Relaxed structures from a DFT study of Sc on Rh's site at the 1/2⟨110⟩ edge dislocation in Rh (Fm-3m)

They can include metastable forms and reference structures, such as a clean host or a free molecule. Learned potentials proposed many of the starting structures, and made any amorphous part.

The defect in the dipole's cell (Rh743Sc), relaxed in PBEsol with the first 504 atoms held:
744
Lattice="41.6992 0 0 0.0692 26.1953 2.3156 0 0 9.2623" pbc="T T T"
Rh 36.153 1.019 0.745
Rh 14 1.176 0.719
Rh 38.925 1.153 0.724
Rh 0.006 1.285 0.7
Rh 11.214 1.309 0.691
Rh 2.791 1.379 0.671
Rh 5.601 1.407 0.656
Rh 8.422 1.389 0.664
Rh 22.491 7.32 0.716
Rh 25.157 7.276 0.715
Rh 27.825 7.275 0.715
Rh 30.493 7.317 0.715
Rh 19.832 7.403 0.717
Rh 33.156 7.396 0.716
Rh 17.188 7.516 0.725
Rh 35.806 7.503 0.72
Rh 38.43 7.634 0.739
Rh 27.861 0.737 0.801
Rh 30.628 0.792 0.788
Rh 33.389 0.894 0.767
Rh 14.578 7.658 0.751
Rh 12.017 7.824 0.811
Rh 41.007 7.792 0.788
Rh 1.848 7.905 0.868
Rh 4.384 7.889 0.949
Rh 9.481 7.899 0.9
Rh 6.939 7.875 0.963
Rh 7.033 3.547 1.344
Rh 12.718 3.399 1.441
Rh 1.308 3.503 1.411
Rh 9.903 3.521 1.391
Rh 4.162 3.551 1.354
Rh 23.738 2.932 1.529
Rh 26.478 2.904 1.532
Rh 29.216 2.93 1.529
Rh 20.998 3.008 1.517
Rh 31.953 3.004 1.519
Rh 18.252 3.119 1.499
Rh 34.696 3.109 1.502
Rh 37.447 3.234 1.481
Rh 15.493 3.253 1.474
Rh 40.213 3.371 1.452
Rh 29.138 9.481 1.477
Rh 31.776 9.541 1.483
Rh 34.407 9.638 1.492
Rh 37.022 9.764 1.509
Rh 13.395 9.936 1.548
Rh 39.62 9.91 1.537
Rh 34.248 16.243 1.51
Rh 36.844 16.389 1.54
Rh 0.509 10.043 1.577
Rh 3.093 10.103 1.615
Rh 5.663 10.103 1.632
Rh 8.229 10.099 1.623
Rh 10.809 10.058 1.59
Rh 39.457 16.518 1.558
Rh 0.388 16.619 1.567
Rh 3.026 16.684 1.574
Rh 5.665 16.708 1.577
Rh 8.304 16.691 1.575
Rh 5.607 5.671 1.94
Rh 2.731 5.662 2.002
Rh 8.459 5.662 1.965
Rh 11.401 5.601 2.108
Rh 16.992 5.339 2.244
Rh 35.967 5.327 2.25
Rh 14.24 5.472 2.208
Rh 38.702 5.452 2.223
Rh 41.498 5.583 2.156
Rh 30.432 11.698 2.241
Rh 7.062 25.436 2.25
Rh 22.426 5.138 2.272
Rh 25.132 5.09 2.277
Rh 27.836 5.09 2.277
Rh 30.541 5.136 2.273
Rh 19.714 5.225 2.262
Rh 33.25 5.219 2.264
Rh 33.052 11.78 2.257
Rh 35.662 11.901 2.276
Rh 38.263 12.043 2.299
Rh 12.157 12.201 2.336
Rh 40.862 12.181 2.328
Rh 32.866 18.359 2.256
Rh 35.438 18.519 2.309
Rh 38.056 18.652 2.33
Rh 1.667 18.846 2.336
Rh 40.704 18.763 2.335
Rh 4.334 18.893 2.336
Rh 7.002 18.897 2.336
Rh 9.669 18.858 2.336
Rh 34.92 25 2.33
Rh 37.693 25.135 2.309
Rh 12.598 25.284 2.283
Rh 40.458 25.262 2.287
Rh 1.52 25.368 2.266
Rh 4.286 25.429 2.251
Rh 9.834 25.385 2.261
Rh 1.765 12.274 2.36
Rh 4.365 12.309 2.383
Rh 6.959 12.308 2.386
Rh 9.555 12.281 2.368
Rh 32.139 24.871 2.355
Rh 15.391 1.105 3.046
Rh 37.538 1.086 3.05
Rh 12.607 1.247 3.021
Rh 40.314 1.221 3.028
Rh 1.398 1.339 3
Rh 4.191 1.401 2.976
Rh 7.014 1.404 2.972
Rh 9.82 1.358 2.991
Rh 23.824 7.293 3.031
Rh 26.491 7.27 3.03
Rh 29.16 7.291 3.031
Rh 21.16 7.357 3.032
Rh 31.826 7.352 3.031
Rh 34.484 7.447 3.033
Rh 18.507 7.456 3.035
Rh 15.878 7.583 3.05
Rh 37.122 7.566 3.042
Rh 31.704 13.924 3.019
Rh 34.305 14.039 3.05
Rh 29.246 0.758 3.112
Rh 32.009 0.839 3.093
Rh 34.77 0.955 3.071
Rh 13.291 7.742 3.093
Rh 39.725 7.71 3.074
Rh 0.58 7.864 3.14
Rh 36.904 14.182 3.078
Rh 39.507 14.319 3.099
Rh 0.423 14.427 3.116
Rh 10.9 14.44 3.12
Rh 3.044 14.491 3.131
Rh 5.663 14.512 3.139
Rh 8.281 14.496 3.134
Rh 36.52 20.767 3.131
Rh 39.245 20.887 3.111
Rh 0.26 20.987 3.099
Rh 2.967 21.057 3.092
Rh 5.671 21.086 3.089
Rh 8.376 21.067 3.091
Rh 3.115 7.908 3.229
Rh 10.748 7.88 3.169
Rh 33.753 20.635 3.176
Rh 5.66 7.875 3.282
Rh 8.213 7.888 3.255
Rh 2.727 3.541 3.696
Rh 5.598 3.55 3.658
Rh 8.47 3.543 3.677
Rh 11.318 3.47 3.736
Rh 25.108 2.911 3.847
Rh 27.847 2.91 3.847
Rh 22.369 2.965 3.84
Rh 30.584 2.962 3.841
Rh 19.627 3.06 3.824
Rh 33.324 3.054 3.827
Rh 16.875 3.184 3.803
Rh 36.07 3.17 3.808
Rh 14.108 3.325 3.774
Rh 38.828 3.302 3.783
Rh 41.604 3.441 3.75
Rh 27.818 9.467 3.79
Rh 30.457 9.506 3.795
Rh 33.093 9.586 3.803
Rh 35.717 9.698 3.815
Rh 38.323 9.835 3.837
Rh 14.689 9.859 3.846
Rh 32.954 16.171 3.806
Rh 35.545 16.317 3.842
Rh 1.567 23.199 3.843
Rh 9.782 23.215 3.841
Rh 4.304 23.256 3.836
Rh 7.043 23.263 3.835
Rh 12.102 10.006 3.884
Rh 40.914 9.983 3.872
Rh 1.802 10.084 3.913
Rh 4.38 10.106 3.942
Rh 6.945 10.101 3.946
Rh 9.517 10.087 3.924
Rh 38.149 16.457 3.866
Rh 40.77 16.573 3.879
Rh 1.706 16.656 3.886
Rh 4.346 16.701 3.892
Rh 6.985 16.704 3.892
Rh 9.623 16.667 3.887
Rh 32.239 22.713 3.938
Rh 35.018 22.852 3.903
Rh 37.778 22.985 3.877
Rh 40.526 23.104 3.858
Rh 9.921 5.642 4.338
Rh 4.181 5.672 4.271
Rh 7.027 5.668 4.258
Rh 1.252 5.631 4.398
Rh 15.623 5.404 4.545
Rh 12.839 5.542 4.488
Rh 40.089 5.519 4.515
Rh 23.779 5.109 4.591
Rh 26.484 5.084 4.593
Rh 29.188 5.107 4.591
Rh 21.071 5.178 4.583
Rh 31.895 5.173 4.585
Rh 18.355 5.279 4.57
Rh 34.607 5.27 4.573
Rh 37.33 5.388 4.554
Rh 31.743 11.733 4.564
Rh 34.359 11.836 4.581
Rh 36.964 11.971 4.602
Rh 39.562 12.115 4.629
Rh 34.145 18.441 4.602
Rh 36.742 18.589 4.638
Rh 39.378 18.711 4.65
Rh 36.308 25.068 4.635
Rh 39.076 25.2 4.614
Rh 0.14 25.319 4.592
Rh 11.216 25.34 4.587
Rh 2.901 25.405 4.573
Rh 5.673 25.44 4.565
Rh 8.449 25.417 4.569
Rh 0.464 12.235 4.659
Rh 10.856 12.248 4.668
Rh 3.066 12.298 4.689
Rh 5.662 12.311 4.703
Rh 8.256 12.3 4.695
Rh 0.334 18.808 4.651
Rh 3 18.874 4.652
Rh 5.669 18.9 4.652
Rh 8.336 18.883 4.652
Rh 30.748 24.82 4.686
Rh 33.53 24.933 4.658
Rh 0.006 1.285 5.331
Rh 11.214 1.309 5.322
Rh 2.791 1.379 5.302
Rh 5.601 1.407 5.287
Rh 8.422 1.389 5.295
Rh 22.491 7.32 5.347
Rh 25.157 7.276 5.346
Rh 27.825 7.275 5.346
Rh 30.493 7.317 5.347
Rh 19.832 7.403 5.348
Rh 33.156 7.396 5.347
Rh 27.861 0.737 5.432
Rh 30.628 0.792 5.419
Rh 33.389 0.894 5.398
Rh 36.153 1.019 5.376
Rh 14 1.176 5.35
Rh 38.925 1.153 5.355
Rh 17.188 7.516 5.356
Rh 35.806 7.503 5.351
Rh 38.43 7.634 5.37
Rh 14.578 7.658 5.382
Rh 12.017 7.824 5.443
Rh 41.007 7.792 5.419
Rh 33.005 13.975 5.351
Rh 35.604 14.11 5.38
Rh 38.204 14.253 5.405
Rh 40.813 14.378 5.423
Rh 1.733 14.465 5.44
Rh 9.59 14.474 5.443
Rh 37.885 20.829 5.435
Rh 40.603 20.94 5.42
Rh 1.614 21.026 5.41
Rh 9.729 21.04 5.409
Rh 4.32 21.077 5.406
Rh 7.023 21.083 5.405
Rh 1.848 7.905 5.5
Rh 9.481 7.899 5.531
Rh 4.354 14.506 5.452
Rh 6.972 14.509 5.454
Rh 32.336 20.574 5.542
Rh 35.145 20.702 5.464
Rh 4.384 7.889 5.58
Rh 6.939 7.875 5.594
Rh 1.308 3.503 6.042
Rh 7.033 3.547 5.975
Rh 9.903 3.521 6.022
Rh 4.162 3.551 5.985
Rh 20.998 3.008 6.148
Rh 18.252 3.119 6.13
Rh 34.696 3.109 6.133
Rh 37.447 3.234 6.112
Rh 15.493 3.252 6.105
Rh 12.718 3.399 6.072
Rh 40.213 3.371 6.083
Rh 29.138 9.481 6.108
Rh 31.776 9.541 6.114
Rh 34.407 9.638 6.123
Rh 37.022 9.764 6.14
Rh 34.248 16.243 6.141
Rh 5.673 23.266 6.15
Rh 23.738 2.932 6.16
Rh 26.478 2.904 6.163
Rh 29.216 2.93 6.161
Rh 31.953 3.004 6.15
Rh 13.395 9.936 6.179
Rh 39.62 9.91 6.169
Rh 0.509 10.043 6.208
Rh 3.093 10.103 6.246
Rh 10.809 10.058 6.221
Rh 36.844 16.389 6.171
Rh 39.457 16.518 6.189
Rh 0.388 16.619 6.198
Rh 3.026 16.684 6.205
Rh 5.665 16.708 6.208
Rh 8.304 16.691 6.206
Rh 33.633 22.782 6.235
Rh 36.4 22.92 6.205
Rh 39.153 23.047 6.183
Rh 0.198 23.155 6.166
Rh 2.935 23.233 6.154
Rh 8.413 23.245 6.153
Rh 11.152 23.174 6.163
Rh 5.663 10.103 6.263
Rh 8.229 10.099 6.254
Rh 2.731 5.662 6.633
Rh 5.607 5.671 6.571
Rh 8.459 5.662 6.597
Rh 11.401 5.601 6.739
Rh 14.24 5.472 6.839
Rh 41.498 5.583 6.787
Rh 22.426 5.138 6.903
Rh 25.132 5.09 6.908
Rh 27.836 5.09 6.908
Rh 30.541 5.136 6.904
Rh 19.714 5.225 6.893
Rh 33.25 5.219 6.895
Rh 16.992 5.339 6.875
Rh 35.967 5.327 6.881
Rh 38.702 5.452 6.854
Rh 30.432 11.698 6.872
Rh 33.052 11.78 6.888
Rh 35.662 11.901 6.907
Rh 38.263 12.043 6.93
Rh 32.866 18.359 6.887
Rh 35.438 18.519 6.94
Rh 37.693 25.135 6.94
Rh 12.598 25.284 6.914
Rh 40.458 25.262 6.919
Rh 1.52 25.368 6.897
Rh 4.286 25.429 6.883
Rh 7.062 25.436 6.881
Rh 9.834 25.385 6.892
Rh 12.157 12.201 6.967
Rh 40.862 12.181 6.959
Rh 1.765 12.274 6.991
Rh 4.365 12.309 7.014
Rh 6.959 12.308 7.017
Rh 9.555 12.281 6.999
Rh 38.056 18.652 6.961
Rh 1.667 18.846 6.967
Rh 40.704 18.763 6.967
Rh 4.334 18.893 6.967
Rh 7.002 18.897 6.967
Rh 9.669 18.858 6.967
Rh 32.139 24.871 6.986
Rh 34.92 25 6.961
Rh 1.398 1.339 7.631
Rh 4.191 1.401 7.607
Rh 7.014 1.404 7.603
Rh 9.82 1.358 7.622
Rh 31.704 13.924 7.65
Rh 29.246 0.758 7.742
Rh 32.009 0.839 7.724
Rh 34.77 0.955 7.702
Rh 15.391 1.105 7.677
Rh 37.538 1.086 7.681
Rh 12.607 1.247 7.652
Rh 40.314 1.221 7.659
Rh 23.824 7.293 7.662
Rh 26.491 7.27 7.661
Rh 29.16 7.291 7.662
Rh 21.16 7.357 7.663
Rh 31.826 7.352 7.662
Rh 34.484 7.447 7.663
Rh 18.507 7.456 7.666
Rh 15.878 7.583 7.681
Rh 37.122 7.566 7.673
Rh 13.291 7.742 7.723
Rh 39.725 7.71 7.705
Rh 34.305 14.039 7.682
Rh 36.904 14.182 7.709
Rh 39.507 14.319 7.73
Rh 0.423 14.427 7.747
Rh 39.245 20.887 7.742
Rh 0.26 20.987 7.73
Rh 2.967 21.057 7.723
Rh 5.671 21.086 7.721
Rh 8.376 21.067 7.722
Rh 0.58 7.864 7.771
Rh 10.748 7.88 7.8
Rh 10.9 14.44 7.751
Rh 3.044 14.491 7.762
Rh 5.663 14.512 7.77
Rh 8.281 14.496 7.765
Rh 33.753 20.635 7.808
Rh 36.52 20.767 7.763
Rh 3.115 7.909 7.86
Rh 5.66 7.875 7.913
Rh 8.213 7.888 7.885
Rh 2.727 3.541 8.327
Rh 5.598 3.55 8.288
Rh 8.47 3.543 8.308
Rh 16.874 3.183 8.434
Rh 36.07 3.17 8.439
Rh 14.108 3.325 8.405
Rh 38.828 3.302 8.414
Rh 41.604 3.441 8.381
Rh 11.318 3.469 8.366
Rh 27.818 9.467 8.421
Rh 30.457 9.506 8.426
Rh 33.093 9.586 8.434
Rh 35.717 9.698 8.446
Rh 32.954 16.171 8.437
Rh 25.108 2.911 8.478
Rh 27.847 2.91 8.478
Rh 22.369 2.965 8.471
Rh 30.584 2.962 8.472
Rh 19.627 3.06 8.455
Rh 33.324 3.054 8.457
Rh 38.323 9.835 8.468
Rh 14.689 9.859 8.477
Rh 12.102 10.006 8.515
Rh 40.914 9.983 8.503
Rh 1.802 10.084 8.544
Rh 35.545 16.317 8.473
Rh 38.149 16.457 8.497
Rh 40.77 16.573 8.51
Rh 1.706 16.656 8.517
Rh 4.346 16.701 8.523
Rh 6.985 16.704 8.523
Rh 9.623 16.667 8.518
Rh 35.018 22.852 8.534
Rh 37.778 22.985 8.508
Rh 40.526 23.104 8.489
Rh 1.567 23.199 8.474
Rh 9.782 23.215 8.472
Rh 4.304 23.256 8.467
Rh 7.043 23.263 8.466
Rh 4.38 10.106 8.573
Rh 6.945 10.101 8.577
Rh 9.517 10.087 8.555
Rh 32.239 22.713 8.569
Rh 4.181 5.672 8.902
Rh 7.027 5.668 8.889
Rh 1.251 5.631 9.029
Rh 9.921 5.642 8.969
Rh 12.839 5.542 9.119
Rh 40.089 5.519 9.145
Rh 23.779 5.109 9.221
Rh 26.484 5.084 9.224
Rh 29.188 5.107 9.222
Rh 21.071 5.178 9.214
Rh 31.895 5.173 9.216
Rh 18.355 5.279 9.201
Rh 34.607 5.27 9.204
Rh 15.623 5.404 9.176
Rh 37.33 5.388 9.185
Rh 31.743 11.733 9.195
Rh 34.359 11.836 9.212
Rh 36.964 11.971 9.233
Rh 34.145 18.441 9.233
Rh 39.076 25.2 9.245
Rh 0.14 25.319 9.223
Rh 11.216 25.34 9.218
Rh 2.901 25.405 9.204
Rh 5.673 25.44 9.196
Rh 8.449 25.417 9.2
Rh 39.562 12.115 9.259
Rh 0.464 12.235 9.29
Rh 10.856 12.248 9.299
Rh 3.066 12.298 9.32
Rh 5.662 12.311 9.334
Rh 8.256 12.3 9.326
Rh 36.742 18.589 9.269
Rh 39.378 18.711 9.28
Rh 0.334 18.808 9.282
Rh 3 18.874 9.282
Rh 5.669 18.9 9.283
Rh 8.336 18.883 9.282
Rh 30.748 24.82 9.317
Rh 33.53 24.933 9.288
Rh 36.308 25.068 9.266
Rh 33.005 13.975 9.982
Rh 35.604 14.11 10.011
Rh 38.204 14.253 10.035
Rh 1.614 21.026 10.041
Rh 9.729 21.04 10.04
Rh 4.32 21.078 10.036
Rh 7.023 21.083 10.036
Rh 40.813 14.378 10.054
Rh 1.733 14.465 10.071
Rh 4.354 14.506 10.083
Rh 6.972 14.509 10.085
Rh 9.59 14.474 10.074
Rh 35.145 20.702 10.095
Rh 37.885 20.829 10.066
Rh 40.603 20.94 10.051
Rh 32.336 20.574 10.173
Rh 36.4 22.92 10.836
Rh 39.153 23.047 10.813
Rh 0.198 23.155 10.796
Rh 2.935 23.233 10.785
Rh 8.413 23.245 10.784
Rh 11.152 23.174 10.794
Rh 5.673 23.266 10.781
Rh 33.633 22.782 10.866
Rh 16.78 1.033 0.743
Rh 25.089 0.742 0.803
Rh 22.315 0.798 0.789
Rh 19.548 0.901 0.768
Rh 29.077 16.065 1.431
Rh 21.224 9.547 1.484
Rh 23.86 9.483 1.477
Rh 26.499 9.462 1.474
Rh 18.596 9.646 1.496
Rh 15.987 9.781 1.516
Rh 21.355 16.122 1.468
Rh 31.66 16.115 1.468
Rh 18.778 16.253 1.503
Rh 16.177 16.404 1.536
Rh 13.565 16.534 1.557
Rh 10.939 16.633 1.567
Rh 25.23 18.306 2.082
Rh 27.792 18.284 2.096
Rh 22.577 11.701 2.239
Rh 25.194 11.665 2.228
Rh 27.812 11.663 2.229
Rh 22.69 18.259 2.175
Rh 30.329 18.261 2.17
Rh 19.957 11.783 2.257
Rh 17.35 11.913 2.278
Rh 14.753 12.063 2.304
Rh 20.13 18.36 2.276
Rh 17.578 18.529 2.31
Rh 14.966 18.669 2.333
Rh 12.326 18.78 2.335
Rh 18.147 25.011 2.332
Rh 15.368 25.153 2.307
Rh 23.733 24.798 2.388
Rh 26.547 24.768 2.398
Rh 29.356 24.785 2.383
Rh 20.937 24.878 2.359
Rh 21.31 13.915 3.028
Rh 23.91 13.877 2.987
Rh 26.505 13.861 2.976
Rh 29.102 13.869 2.989
Rh 18.711 14.046 3.049
Rh 26.476 0.733 3.118
Rh 20.933 0.845 3.093
Rh 23.7 0.763 3.112
Rh 18.166 0.964 3.071
Rh 16.114 14.196 3.077
Rh 13.512 14.337 3.1
Rh 16.53 20.782 3.142
Rh 13.797 20.907 3.114
Rh 11.083 21.005 3.099
Rh 19.304 20.646 3.203
Rh 22.221 20.537 3.325
Rh 30.873 20.53 3.305
Rh 25.121 20.51 3.414
Rh 27.958 20.499 3.413
Rh 25.225 16.072 3.731
Rh 27.792 16.065 3.734
Rh 22.541 9.509 3.795
Rh 25.179 9.468 3.79
Rh 19.909 9.591 3.805
Rh 17.29 9.711 3.819
Rh 22.651 16.086 3.763
Rh 30.368 16.08 3.763
Rh 20.064 16.173 3.806
Rh 17.473 16.323 3.838
Rh 14.873 16.471 3.864
Rh 12.254 16.588 3.879
Rh 20.826 22.717 3.942
Rh 18.034 22.865 3.915
Rh 15.274 23.003 3.88
Rh 12.523 23.125 3.856
Rh 23.677 22.641 3.998
Rh 26.543 22.624 4.025
Rh 29.41 22.625 3.993
Rh 23.975 18.287 4.426
Rh 26.519 18.299 4.391
Rh 29.064 18.266 4.44
Rh 23.886 11.677 4.548
Rh 26.503 11.659 4.542
Rh 29.122 11.675 4.549
Rh 21.419 18.3 4.513
Rh 31.597 18.293 4.531
Rh 21.266 11.74 4.563
Rh 18.652 11.843 4.582
Rh 16.05 11.985 4.605
Rh 13.455 12.137 4.635
Rh 18.851 18.443 4.595
Rh 16.273 18.601 4.638
Rh 13.649 18.728 4.649
Rh 16.755 25.084 4.637
Rh 13.982 25.222 4.611
Rh 10.998 18.824 4.651
Rh 22.328 24.826 4.69
Rh 25.134 24.775 4.71
Rh 27.955 24.768 4.708
Rh 19.541 24.938 4.662
Rh 22.612 13.894 5.321
Rh 25.21 13.867 5.293
Rh 27.803 13.861 5.296
Rh 30.403 13.889 5.318
Rh 25.088 0.743 5.433
Rh 22.316 0.799 5.42
Rh 19.55 0.901 5.398
Rh 16.781 1.033 5.374
Rh 20.008 13.98 5.353
Rh 17.41 14.118 5.377
Rh 14.814 14.27 5.405
Rh 12.206 14.394 5.426
Rh 15.161 20.847 5.441
Rh 12.44 20.959 5.421
Rh 17.915 20.714 5.484
Rh 20.768 20.579 5.578
Rh 23.687 20.522 5.693
Rh 26.534 20.502 5.74
Rh 29.399 20.505 5.694
Rh 26.508 16.071 6.047
Rh 21.224 9.547 6.114
Rh 23.861 9.483 6.107
Rh 26.498 9.465 6.105
Rh 18.596 9.646 6.126
Rh 15.988 9.783 6.147
Rh 21.36 16.128 6.102
Rh 23.942 16.072 6.062
Rh 29.079 16.066 6.061
Rh 31.661 16.115 6.1
Rh 18.767 16.24 6.14
Rh 16.177 16.401 6.171
Rh 13.565 16.534 6.188
Rh 10.939 16.633 6.198
Rh 19.439 22.78 6.245
Rh 16.656 22.933 6.21
Rh 13.898 23.066 6.183
Rh 25.111 22.632 6.334
Rh 27.977 22.621 6.333
Rh 22.244 22.686 6.273
Rh 30.834 22.656 6.278
Rh 22.697 18.285 6.749
Rh 25.233 18.296 6.712
Rh 27.794 18.287 6.721
Rh 20.149 18.337 6.848
Rh 30.33 18.262 6.801
Rh 22.575 11.699 6.871
Rh 25.193 11.668 6.86
Rh 27.812 11.662 6.86
Rh 19.959 11.78 6.888
Rh 17.35 11.914 6.91
Rh 14.752 12.062 6.935
Rh 17.59 18.527 6.938
Rh 15.368 25.153 6.939
Rh 14.969 18.668 6.956
Rh 12.327 18.78 6.966
Rh 23.73 24.797 7.018
Rh 26.545 24.767 7.027
Rh 29.356 24.785 7.015
Rh 20.933 24.88 6.991
Rh 18.15 25.008 6.962
Rh 21.31 13.934 7.649
Rh 23.917 13.86 7.617
Rh 26.509 13.859 7.607
Rh 29.103 13.868 7.62
Rh 20.933 0.845 7.726
Rh 23.701 0.764 7.745
Rh 18.165 0.966 7.702
Rh 18.701 14.02 7.674
Rh 16.111 14.196 7.709
Rh 13.512 14.336 7.731
Rh 13.801 20.906 7.744
Rh 11.085 21.004 7.73
Rh 26.478 0.736 7.751
Rh 19.343 20.623 7.839
Rh 16.535 20.779 7.774
Rh 30.876 20.53 7.935
Rh 22.296 20.599 7.933
Rh 27.957 20.501 8.043
Rh 25.11 20.505 8.053
Rh 22.541 9.51 8.427
Rh 25.179 9.468 8.421
Rh 19.909 9.591 8.436
Rh 22.647 16.092 8.384
Rh 25.225 16.069 8.362
Rh 27.793 16.062 8.364
Rh 30.368 16.081 8.395
Rh 20.06 16.152 8.432
Rh 17.289 9.709 8.45
Rh 17.474 16.324 8.469
Rh 14.872 16.469 8.494
Rh 12.254 16.589 8.51
Rh 18.049 22.855 8.538
Rh 15.277 23.002 8.511
Rh 12.524 23.124 8.488
Rh 29.412 22.625 8.624
Rh 20.839 22.715 8.581
Rh 23.706 22.661 8.645
Rh 26.54 22.625 8.656
Rh 26.527 18.298 9.024
Rh 23.968 18.272 9.053
Rh 29.056 18.265 9.07
Sc 21.412 18.416 9.144
Rh 21.266 11.745 9.195
Rh 23.885 11.677 9.181
Rh 26.503 11.659 9.174
Rh 29.122 11.675 9.181
Rh 18.652 11.84 9.216
Rh 16.05 11.986 9.238
Rh 31.594 18.293 9.163
Rh 18.855 18.422 9.243
Rh 13.983 25.221 9.241
Rh 13.455 12.137 9.267
Rh 16.261 18.603 9.267
Rh 13.657 18.728 9.28
Rh 11.002 18.824 9.282
Rh 22.331 24.831 9.321
Rh 25.142 24.783 9.344
Rh 27.955 24.768 9.339
Rh 19.543 24.942 9.289
Rh 16.759 25.081 9.264
Rh 22.611 13.899 9.948
Rh 25.208 13.866 9.925
Rh 27.802 13.862 9.927
Rh 30.403 13.889 9.949
Rh 20.01 13.982 9.981
Rh 17.414 14.121 10.009
Rh 14.815 14.27 10.037
Rh 12.207 14.394 10.057
Rh 17.919 20.711 10.108
Rh 15.162 20.849 10.074
Rh 12.44 20.959 10.051
Rh 23.66 20.508 10.333
Rh 29.401 20.505 10.324
Rh 20.75 20.646 10.257
Rh 26.542 20.501 10.368
Rh 23.931 16.084 10.681
Rh 26.506 16.073 10.675
Rh 16.653 22.933 10.839
Rh 13.898 23.067 10.814
Rh 22.268 22.679 10.922
Rh 30.833 22.656 10.909
Rh 19.405 22.814 10.879
Rh 25.114 22.628 10.97
Rh 27.976 22.62 10.962
